Relaxed structures from a DFT study of the reaction O-Hf(OMe)3* → O-HfH(OMe)2* + H2C=O (β-hydride elimination; following O-H* + Hf(OMe)4 → O-Hf(OMe)3* + MeOH; the grafted Hf is bonded to one O and one OH of the surface) on α-cristobalite SiO2(101) with 4.9 single silanols per nm²

They can include metastable forms and reference structures, such as a clean host or a free molecule. Learned potentials proposed many of the starting structures, and made any amorphous part.

A slab (C3H24HfO67Si32), relaxed in r2SCAN+rVV10 with the first 40 atoms held:
127
Lattice="12.8567 0 0 -2.0524 12.6918 0 0 0 25" pbc="T T F"
H 7.08 2.814 6
H 3.353 5.987 6
H -0.375 9.16 6
H 8.755 12.333 6
H 1.73 0.184 6.474
H 10.859 3.357 6.474
H 7.132 6.53 6.474
H 3.405 9.703 6.474
O 5.86 1.102 7.332
O 2.133 4.275 7.332
O 11.262 7.448 7.332
O 7.535 10.621 7.332
Si 6.589 2.542 7.355
Si 2.862 5.715 7.355
Si -0.866 8.888 7.355
Si 8.264 12.061 7.355
Si 2.254 0.295 7.843
O 9.267 0.518 7.774
Si 11.383 3.467 7.843
O 5.539 3.691 7.774
Si 7.656 6.64 7.843
O 1.812 6.864 7.774
Si 3.929 9.813 7.843
O 10.941 10.037 7.774
O 0 2.816 7.898
O 9.129 5.989 7.898
O 5.402 9.162 7.898
O 1.675 12.335 7.898
Si 5.232 0.017 8.345
O 2.383 1.84 8.29
Si 1.505 3.19 8.345
O 11.512 5.013 8.29
Si 10.634 6.363 8.345
O 7.785 8.186 8.29
Si 6.907 9.536 8.345
O 4.058 11.358 8.29
O 7.806 2.577 8.414
O 4.078 5.75 8.414
O 0.351 8.923 8.414
O 9.481 12.096 8.414
Si 9.108 1.721 8.849
Si 1.647 8.063 8.848
Si 10.78 11.238 8.849
O 10.407 2.677 8.864
Si 5.377 4.894 8.854
O 6.681 5.848 8.863
O 2.952 9.018 8.865
O -0.774 12.193 8.863
O 5.247 0.662 9.826
O 1.546 3.833 9.823
O 10.64 7.004 9.827
O 6.932 10.153 9.837
O 8.942 1.137 10.35
O 1.427 7.462 10.329
O 10.576 10.66 10.34
O 5.189 4.33 10.355
O 0.104 2.161 11.227
O 1.777 11.677 11.246
Si 4.587 0.412 11.274
Si 0.886 3.579 11.267
O 9.207 5.362 11.282
Si 9.999 6.775 11.288
O 5.479 8.508 11.295
Si 6.299 9.899 11.294
O -0.138 4.779 11.605
O 8.996 7.987 11.646
O 5.29 11.125 11.635
O 3.587 1.614 11.655
Si 1.943 7.656 11.849
Si 9.453 1.371 11.87
Si 5.682 4.531 11.886
Si -1.751 10.864 11.857
O 3.409 7.015 12.036
O -0.29 10.208 12.035
O 10.914 0.747 12.131
O 7.147 3.89 12.102
O 9.548 2.934 12.236
O 2.094 9.223 12.212
O -1.602 12.431 12.223
O 5.806 6.09 12.289
Si 1.246 10.596 12.343
O 5.783 0.428 12.378
Si 12.47 1.11 12.363
O 2.034 3.586 12.404
Si 8.683 4.293 12.385
O 11.182 6.775 12.388
Si 4.926 7.442 12.396
O 7.453 9.933 12.423
Si 5.075 12.307 12.701
O 8.396 0.591 12.83
Si 3.364 2.751 12.798
O 4.641 3.745 12.842
Si -0.366 5.903 12.752
O 0.91 6.896 12.836
Si 8.807 9.115 12.802
O 10.06 10.131 12.84
O -0.154 1.776 13.833
O 1.491 11.211 13.803
O 8.82 4.906 13.88
O 5.132 8.042 13.88
H 0.75 1.729 14.175
O 3.044 2.101 14.241
H 9.71 5.092 14.202
O -0.697 5.187 14.175
O 4.751 11.616 14.181
H -0.364 4.293 14.308
O 8.689 8.475 14.28
H 4.521 8.657 14.338
H 7.983 7.839 14.428
H 5.258 10.831 14.433
H 6.116 2.247 14.608
H 3.733 1.573 14.706
Hf 2.696 11.422 15.323
O 5.064 0.679 15.453
C 6.079 1.66 15.532
O 3.755 9.72 15.568
H 7.06 1.202 15.685
H 2.828 7.931 16.072
H 5.877 2.34 16.364
C 3.504 8.675 16.504
H 4.444 8.181 16.758
O 1.563 11.178 16.824
H 3.049 9.068 17.416
H -0.361 11.15 17.529
C 0.666 11.249 17.892
H 0.764 12.208 18.41
H 0.861 10.444 18.606

A slab (C2H22HfO66Si32), relaxed in r2SCAN+rVV10 with the first 40 atoms held:
123
Lattice="12.8567 0 0 -2.0524 12.6918 0 0 0 25" pbc="T T F"
H 7.08 2.814 6
H 3.353 5.987 6
H -0.375 9.16 6
H 8.755 12.333 6
H 1.73 0.184 6.474
H 10.859 3.357 6.474
H 7.132 6.53 6.474
H 3.405 9.703 6.474
O 5.86 1.102 7.332
O 2.133 4.275 7.332
O 11.262 7.448 7.332
O 7.535 10.621 7.332
Si 6.589 2.542 7.355
Si 2.862 5.715 7.355
Si -0.866 8.888 7.355
Si 8.264 12.061 7.355
Si 2.254 0.295 7.843
O 9.267 0.518 7.774
Si 11.383 3.467 7.843
O 5.539 3.691 7.774
Si 7.656 6.64 7.843
O 1.812 6.864 7.774
Si 3.929 9.813 7.843
O 10.941 10.037 7.774
O 0 2.816 7.898
O 9.129 5.989 7.898
O 5.402 9.162 7.898
O 1.675 12.335 7.898
Si 5.232 0.017 8.345
O 2.383 1.84 8.29
Si 1.505 3.19 8.345
O 11.512 5.013 8.29
Si 10.634 6.363 8.345
O 7.785 8.186 8.29
Si 6.907 9.536 8.345
O 4.058 11.358 8.29
O 7.806 2.577 8.414
O 4.078 5.75 8.414
O 0.351 8.923 8.414
O 9.481 12.096 8.414
Si 1.65 8.062 8.85
Si 9.107 1.719 8.852
O 10.407 2.676 8.864
Si 5.379 4.894 8.851
O 6.68 5.85 8.862
O 2.951 9.021 8.863
Si 10.781 11.237 8.853
O -0.776 12.195 8.863
O 5.219 0.67 9.822
O 1.52 3.832 9.823
O 10.653 7.006 9.823
O 6.918 10.191 9.822
O 1.462 7.448 10.33
O 10.599 10.654 10.348
O 8.929 1.141 10.355
O 5.208 4.321 10.351
O 5.455 8.542 11.232
Si 4.546 0.465 11.273
O 0.06 2.189 11.258
Si 0.845 3.606 11.266
O 9.191 5.363 11.255
Si 9.981 6.777 11.266
Si 6.256 9.945 11.267
O 1.707 11.747 11.284
O 3.567 1.693 11.634
O -0.173 4.821 11.585
O 8.968 7.991 11.593
O 5.237 11.151 11.63
Si 9.412 1.366 11.886
Si 5.677 4.562 11.882
Si 1.941 7.696 11.857
Si 11.085 10.868 11.882
O 3.411 7.081 12.117
O -0.309 10.247 12.137
O 10.875 0.754 12.16
O 9.514 2.933 12.249
O 7.137 3.934 12.162
O 5.813 6.132 12.231
O 2.069 9.27 12.157
O -1.655 12.44 12.233
O 5.752 0.491 12.363
Si 12.43 1.125 12.387
O 1.994 3.642 12.401
Si 8.687 4.312 12.387
O 11.139 6.802 12.396
Si 4.948 7.489 12.365
O 7.417 9.969 12.391
Si 1.243 10.641 12.39
Si -0.389 5.943 12.737
Si 8.745 9.111 12.744
Si 5.008 12.32 12.713
O 8.35 0.586 12.838
Si 3.334 2.82 12.788
O 4.61 3.819 12.838
O 0.884 6.935 12.821
O 10.015 10.105 12.831
O 5.157 8.17 13.828
O 1.574 11.203 13.848
O -0.185 1.772 13.861
O 8.927 4.967 13.86
H 0.72 1.728 14.2
O 3.027 2.175 14.233
H 9.84 4.94 14.18
O -0.74 5.228 14.159
H 6.047 8.114 14.199
O 8.396 8.396 14.165
O 4.617 11.643 14.177
H 6.315 2.395 14.421
H -0.268 4.421 14.385
H 8.816 7.553 14.36
H 5.013 10.797 14.426
H 3.788 1.803 14.748
O 5.127 1.025 15.412
C 6.245 1.893 15.39
Hf 2.574 11.811 15.427
H 7.174 1.343 15.563
H 6.138 2.652 16.169
H 3.625 10.505 16.227
O 1.219 11.829 16.738
H -0.754 11.497 17.177
C 0.169 11.838 17.655
H 2.064 0.156 18.042
H 0.394 11.173 18.493

A slab (C2H22HfO66Si32), relaxed in r2SCAN+rVV10 with the first 40 atoms held:
123
Lattice="12.8567 0 0 -2.0524 12.6918 0 0 0 25" pbc="T T F"
H 7.08 2.814 6
H 3.353 5.987 6
H -0.375 9.16 6
H 8.755 12.333 6
H 1.73 0.184 6.474
H 10.859 3.357 6.474
H 7.132 6.53 6.474
H 3.405 9.703 6.474
O 5.86 1.102 7.332
O 2.133 4.275 7.332
O 11.262 7.448 7.332
O 7.535 10.621 7.332
Si 6.589 2.542 7.355
Si 2.862 5.715 7.355
Si -0.866 8.888 7.355
Si 8.264 12.061 7.355
Si 2.254 0.295 7.843
O 9.267 0.518 7.774
Si 11.383 3.467 7.843
O 5.539 3.691 7.774
Si 7.656 6.64 7.843
O 1.812 6.864 7.774
Si 3.929 9.813 7.843
O 10.941 10.037 7.774
O 0 2.816 7.898
O 9.129 5.989 7.898
O 5.402 9.162 7.898
O 1.675 12.335 7.898
Si 5.232 0.017 8.345
O 2.383 1.84 8.29
Si 1.505 3.19 8.345
O 11.512 5.013 8.29
Si 10.634 6.363 8.345
O 7.785 8.186 8.29
Si 6.907 9.536 8.345
O 4.058 11.358 8.29
O 7.806 2.577 8.414
O 4.078 5.75 8.414
O 0.351 8.923 8.414
O 9.481 12.096 8.414
Si 1.65 8.062 8.85
Si 9.107 1.719 8.852
O 10.407 2.676 8.865
Si 5.379 4.894 8.851
O 6.68 5.85 8.862
O 2.951 9.021 8.863
Si 10.781 11.237 8.854
O -0.776 12.195 8.863
O 5.218 0.668 9.822
O 1.522 3.832 9.823
O 10.654 7.006 9.823
O 6.918 10.191 9.822
O 1.461 7.449 10.33
O 10.598 10.655 10.349
O 8.928 1.142 10.355
O 5.207 4.321 10.351
O 5.457 8.54 11.232
Si 4.547 0.463 11.274
O 0.064 2.186 11.256
Si 0.847 3.604 11.266
O 9.194 5.361 11.254
Si 9.983 6.776 11.266
Si 6.257 9.943 11.267
O 1.709 11.744 11.289
O 3.568 1.69 11.636
O -0.173 4.817 11.586
O 8.969 7.988 11.594
O 5.239 11.149 11.63
Si 9.414 1.366 11.885
Si 5.677 4.561 11.882
Si 1.941 7.694 11.858
Si 11.085 10.867 11.882
O 3.412 7.079 12.115
O -0.31 10.245 12.135
O 10.877 0.754 12.157
O 7.139 3.933 12.159
O 5.814 6.13 12.232
O 2.068 9.267 12.162
O -1.655 12.438 12.238
O 9.516 2.932 12.251
O 5.754 0.49 12.362
Si 12.431 1.124 12.386
O 1.996 3.641 12.401
Si 8.688 4.311 12.386
O 11.141 6.8 12.396
Si 4.949 7.487 12.364
O 7.418 9.967 12.391
Si 1.241 10.638 12.394
Si -0.388 5.939 12.738
Si 8.745 9.109 12.745
Si 5.01 12.32 12.712
O 8.352 0.585 12.838
Si 3.336 2.818 12.79
O 4.612 3.816 12.838
O 0.886 6.931 12.822
O 10.016 10.103 12.832
O 5.156 8.169 13.827
O -0.186 1.775 13.859
O 8.926 4.969 13.858
O 1.567 11.198 13.854
H 0.717 1.727 14.203
O 3.028 2.175 14.234
H 9.839 4.942 14.179
O -0.74 5.225 14.159
H 6.046 8.116 14.199
O 8.397 8.393 14.165
O 4.621 11.644 14.177
H 6.348 2.312 14.391
H -0.274 4.412 14.38
H 8.808 7.544 14.354
H 5.015 10.797 14.427
H 3.785 1.793 14.748
O 5.117 1.009 15.421
C 6.238 1.874 15.387
Hf 2.584 11.789 15.429
H 7.158 1.337 15.633
H 6.1 2.683 16.108
H 3.653 10.479 16.199
O 1.26 11.769 16.771
H -0.686 11.425 17.313
C 0.264 11.747 17.748
H 2.186 0.052 18.18
H 0.536 11.053 18.547

A slab (C2H22HfO66Si32), relaxed in r2SCAN+rVV10 with the first 40 atoms held:
123
Lattice="12.8567 0 0 -2.0524 12.6918 0 0 0 25" pbc="T T F"
H 7.08 2.814 6
H 3.353 5.987 6
H -0.375 9.16 6
H 8.755 12.333 6
H 1.73 0.184 6.474
H 10.859 3.357 6.474
H 7.132 6.53 6.474
H 3.405 9.703 6.474
O 5.86 1.102 7.332
O 2.133 4.275 7.332
O 11.262 7.448 7.332
O 7.535 10.621 7.332
Si 6.589 2.542 7.355
Si 2.862 5.715 7.355
Si -0.866 8.888 7.355
Si 8.264 12.061 7.355
Si 2.254 0.295 7.843
O 9.267 0.518 7.774
Si 11.383 3.467 7.843
O 5.539 3.691 7.774
Si 7.656 6.64 7.843
O 1.812 6.864 7.774
Si 3.929 9.813 7.843
O 10.941 10.037 7.774
O 0 2.816 7.898
O 9.129 5.989 7.898
O 5.402 9.162 7.898
O 1.675 12.335 7.898
Si 5.232 0.017 8.345
O 2.383 1.84 8.29
Si 1.505 3.19 8.345
O 11.512 5.013 8.29
Si 10.634 6.363 8.345
O 7.785 8.186 8.29
Si 6.907 9.536 8.345
O 4.058 11.358 8.29
O 7.806 2.577 8.414
O 4.078 5.75 8.414
O 0.351 8.923 8.414
O 9.481 12.096 8.414
Si 9.109 1.722 8.847
Si 1.647 8.063 8.849
Si 10.778 11.238 8.848
O 10.408 2.678 8.864
Si 5.377 4.893 8.854
O 6.681 5.847 8.863
O 2.951 9.019 8.865
O -0.773 12.191 8.864
O 5.251 0.639 9.839
O 1.547 3.837 9.82
O 10.642 7.005 9.826
O 6.941 10.156 9.835
O 8.942 1.139 10.346
O 1.428 7.469 10.334
O 10.559 10.664 10.338
O 5.187 4.327 10.355
O 0.124 2.149 11.221
Si 4.592 0.392 11.288
Si 0.892 3.575 11.265
O 9.211 5.359 11.275
Si 10.003 6.771 11.287
O 5.484 8.496 11.268
Si 6.304 9.886 11.288
O 1.763 11.667 11.273
O -0.141 4.765 11.608
O 8.997 7.98 11.649
O 5.297 11.113 11.635
O 3.607 1.605 11.668
Si 9.463 1.375 11.861
Si 5.687 4.528 11.885
Si 1.941 7.652 11.857
Si 11.088 10.858 11.855
O 3.412 7.021 12.037
O -0.314 10.183 12.017
O 10.923 0.747 12.114
O 7.153 3.887 12.092
O 9.557 2.936 12.233
O 2.077 9.218 12.239
O -1.6 12.421 12.23
O 5.808 6.087 12.286
O 5.781 0.378 12.406
Si 12.478 1.106 12.36
O 2.047 3.589 12.393
Si 8.687 4.292 12.38
O 11.187 6.769 12.387
Si 4.933 7.443 12.384
O 7.446 9.917 12.427
Si 1.21 10.58 12.352
Si 5.102 12.294 12.703
O 8.406 0.595 12.82
Si 3.371 2.752 12.799
O 4.651 3.742 12.847
Si -0.367 5.89 12.755
O 0.914 6.878 12.837
Si 8.802 9.102 12.808
O 10.046 10.129 12.843
O -0.157 1.78 13.825
O 1.404 11.194 13.828
O 8.817 4.907 13.874
O 5.149 8.069 13.854
H 0.736 1.716 14.193
O 3.034 2.107 14.24
H 9.704 5.085 14.209
O -0.703 5.176 14.176
O 4.837 11.603 14.201
H -0.371 4.283 14.315
O 8.686 8.465 14.285
H 4.517 8.665 14.315
H 7.983 7.829 14.442
H 5.375 10.833 14.434
H 3.708 1.556 14.693
H 5.716 2.592 15.134
Hf 2.748 11.418 15.209
O 5.064 0.654 15.407
H 6.999 1.392 15.379
O 3.678 9.664 15.481
C 5.99 1.687 15.683
H 2.674 7.888 15.87
C 3.368 8.578 16.358
H 4.285 8.037 16.599
H 5.995 1.913 16.752
H 1.865 11.202 16.807
H 2.912 8.941 17.278

A slab (C2H22HfO66Si32), relaxed in r2SCAN+rVV10 with the first 40 atoms held:
123
Lattice="12.8567 0 0 -2.0524 12.6918 0 0 0 25" pbc="T T F"
H 7.08 2.814 6
H 3.353 5.987 6
H -0.375 9.16 6
H 8.755 12.333 6
H 1.73 0.184 6.474
H 10.859 3.357 6.474
H 7.132 6.53 6.474
H 3.405 9.703 6.474
O 5.86 1.102 7.332
O 2.133 4.275 7.332
O 11.262 7.448 7.332
O 7.535 10.621 7.332
Si 6.589 2.542 7.355
Si 2.862 5.715 7.355
Si -0.866 8.888 7.355
Si 8.264 12.061 7.355
Si 2.254 0.294 7.843
O 9.266 0.518 7.774
Si 11.383 3.467 7.843
O 5.539 3.691 7.774
Si 7.656 6.64 7.843
O 1.812 6.864 7.774
Si 3.929 9.813 7.843
O 10.942 10.037 7.774
O 0 2.816 7.898
O 9.129 5.989 7.898
O 5.402 9.162 7.898
O 1.675 12.335 7.898
Si 5.232 0.017 8.345
O 2.383 1.84 8.29
Si 1.505 3.19 8.345
O 11.512 5.013 8.29
Si 10.634 6.363 8.345
O 7.785 8.186 8.29
Si 6.907 9.536 8.345
O 4.058 11.358 8.29
O 7.806 2.577 8.414
O 4.078 5.75 8.414
O 0.351 8.923 8.414
O 9.48 12.096 8.414
Si 1.645 8.062 8.845
Si 9.107 1.719 8.854
O 10.408 2.675 8.865
Si 5.378 4.895 8.854
O 6.681 5.848 8.863
O 2.952 9.015 8.866
Si 10.782 11.238 8.851
O -0.775 12.196 8.862
O 5.235 0.662 9.825
O 1.541 3.83 9.823
O 10.649 7.003 9.824
O 6.939 10.161 9.835
O 1.407 7.443 10.315
O 10.602 10.658 10.345
O 8.929 1.147 10.359
O 5.191 4.352 10.365
O 0.09 2.158 11.227
Si 4.583 0.417 11.279
Si 0.873 3.575 11.264
O 9.224 5.336 11.261
Si 10.003 6.758 11.278
O 5.506 8.494 11.263
Si 6.311 9.898 11.293
O 1.771 11.684 11.27
O -0.153 4.774 11.599
O 8.985 7.959 11.632
O 5.285 11.103 11.642
O 3.585 1.622 11.66
Si 1.926 7.645 11.83
Si 9.429 1.356 11.887
Si 5.67 4.548 11.9
Si -1.745 10.866 11.871
O 3.397 6.994 11.996
O 10.898 0.746 12.132
O 7.14 3.925 12.125
O -0.282 10.228 12.092
O 2.087 9.208 12.174
O -1.618 12.434 12.236
O 9.515 2.917 12.281
O 5.778 6.103 12.338
Si 4.9 7.46 12.349
O 5.791 0.44 12.366
Si 12.452 1.111 12.367
O 2.02 3.588 12.402
Si 8.685 4.299 12.388
O 11.177 6.772 12.387
O 7.461 9.912 12.423
Si 1.269 10.591 12.37
Si -0.373 5.895 12.749
Si 5.052 12.278 12.715
O 8.384 0.554 12.842
Si 3.353 2.76 12.801
O 4.629 3.757 12.846
O 0.91 6.881 12.83
Si 8.814 9.086 12.793
O 10.051 10.12 12.829
O -0.176 1.785 13.834
O 5.01 8.266 13.762
O 1.58 11.158 13.833
O 8.854 4.967 13.862
H 0.719 1.718 14.194
H 9.757 5.043 14.198
O -0.718 5.178 14.168
O 4.681 11.581 14.178
O 3.042 2.125 14.25
H -0.347 4.303 14.325
H 8.36 7.519 14.316
O 8.708 8.413 14.257
H 5.076 10.718 14.373
H 6.237 2.35 14.509
H 4.54 7.958 14.541
H 3.778 1.692 14.747
O 5.127 0.87 15.428
C 6.216 1.774 15.439
Hf 2.644 11.637 15.404
H 7.168 1.246 15.539
H 3.68 10.203 16.025
H 6.113 2.468 16.277
O 1.371 11.544 16.791
H -0.556 11.145 17.36
C 0.399 11.46 17.789
H 0.264 12.433 18.27
H 0.699 10.732 18.548

A slab (C2H22HfO66Si32), relaxed in r2SCAN+rVV10 with the first 40 atoms held:
123
Lattice="12.8567 0 0 -2.0524 12.6918 0 0 0 25" pbc="T T F"
H 7.08 2.814 6
H 3.353 5.987 6
H -0.375 9.16 6
H 8.755 12.333 6
H 1.73 0.184 6.474
H 10.859 3.357 6.474
H 7.132 6.53 6.474
H 3.405 9.703 6.474
O 5.86 1.102 7.332
O 2.133 4.275 7.332
O 11.262 7.448 7.332
O 7.535 10.621 7.332
Si 6.589 2.542 7.355
Si 2.862 5.715 7.355
Si -0.866 8.888 7.355
Si 8.264 12.061 7.355
Si 2.254 0.294 7.843
O 9.266 0.518 7.774
Si 11.383 3.467 7.843
O 5.539 3.691 7.774
Si 7.656 6.64 7.843
O 1.812 6.864 7.774
Si 3.929 9.813 7.843
O 10.942 10.037 7.774
O 0 2.816 7.898
O 9.129 5.989 7.898
O 5.402 9.162 7.898
O 1.675 12.335 7.898
Si 5.232 0.017 8.345
O 2.383 1.84 8.29
Si 1.505 3.19 8.345
O 11.512 5.013 8.29
Si 10.634 6.363 8.345
O 7.785 8.186 8.29
Si 6.907 9.536 8.345
O 4.058 11.358 8.29
O 7.806 2.577 8.414
O 4.078 5.75 8.414
O 0.351 8.923 8.414
O 9.48 12.096 8.414
Si 9.109 1.721 8.848
Si 1.647 8.063 8.85
Si 10.778 11.238 8.849
O 10.408 2.677 8.864
Si 5.377 4.893 8.855
O 6.68 5.847 8.863
O 2.951 9.019 8.865
O -0.773 12.191 8.864
O 5.251 0.639 9.839
O 1.545 3.837 9.82
O 10.64 7.007 9.825
O 6.939 10.159 9.833
O 8.944 1.137 10.347
O 1.431 7.468 10.334
O 10.56 10.662 10.338
O 5.187 4.328 10.356
O 0.12 2.155 11.226
Si 4.592 0.397 11.289
Si 0.89 3.579 11.266
O 9.21 5.364 11.279
Si 10.001 6.777 11.287
O 5.483 8.502 11.267
Si 6.301 9.893 11.285
O 1.762 11.673 11.277
O -0.14 4.772 11.608
O 8.995 7.986 11.648
O 5.294 11.12 11.631
O 3.607 1.612 11.663
Si 9.463 1.377 11.862
Si 5.687 4.531 11.885
Si 1.943 7.655 11.857
Si 11.088 10.859 11.855
O 3.414 7.025 12.043
O -0.313 10.185 12.018
O 10.922 0.749 12.12
O 7.153 3.889 12.093
O 9.558 2.939 12.228
O 2.08 9.222 12.231
O -1.6 12.422 12.224
O 5.81 6.092 12.282
O 5.78 0.386 12.407
Si 12.478 1.107 12.363
O 2.047 3.595 12.393
Si 8.687 4.294 12.382
O 11.187 6.778 12.384
Si 4.937 7.448 12.385
O 7.444 9.927 12.423
Si 1.211 10.582 12.352
Si 5.1 12.298 12.703
O 8.404 0.599 12.821
Si 3.37 2.757 12.797
O 4.651 3.746 12.847
Si -0.368 5.898 12.754
O 0.915 6.884 12.838
Si 8.798 9.109 12.807
O 10.046 10.131 12.843
O -0.151 1.774 13.83
O 1.407 11.187 13.832
O 8.816 4.902 13.877
O 5.163 8.075 13.854
H 0.745 1.714 14.191
O 3.032 2.108 14.236
H 9.702 5.094 14.209
O -0.71 5.188 14.175
O 4.835 11.598 14.198
H -0.366 4.301 14.326
O 8.672 8.472 14.284
H 4.531 8.664 14.327
H 7.935 7.877 14.449
H 5.363 10.817 14.418
H 3.708 1.555 14.687
H 6.136 2.28 14.739
Hf 2.75 11.408 15.211
O 5.059 0.644 15.392
O 3.69 9.652 15.477
C 5.992 1.679 15.642
H 6.958 1.268 15.947
H 2.918 7.766 15.866
H 5.618 2.327 16.438
C 3.415 8.587 16.39
H 4.354 8.216 16.807
H 1.869 11.194 16.81
H 2.771 8.926 17.202
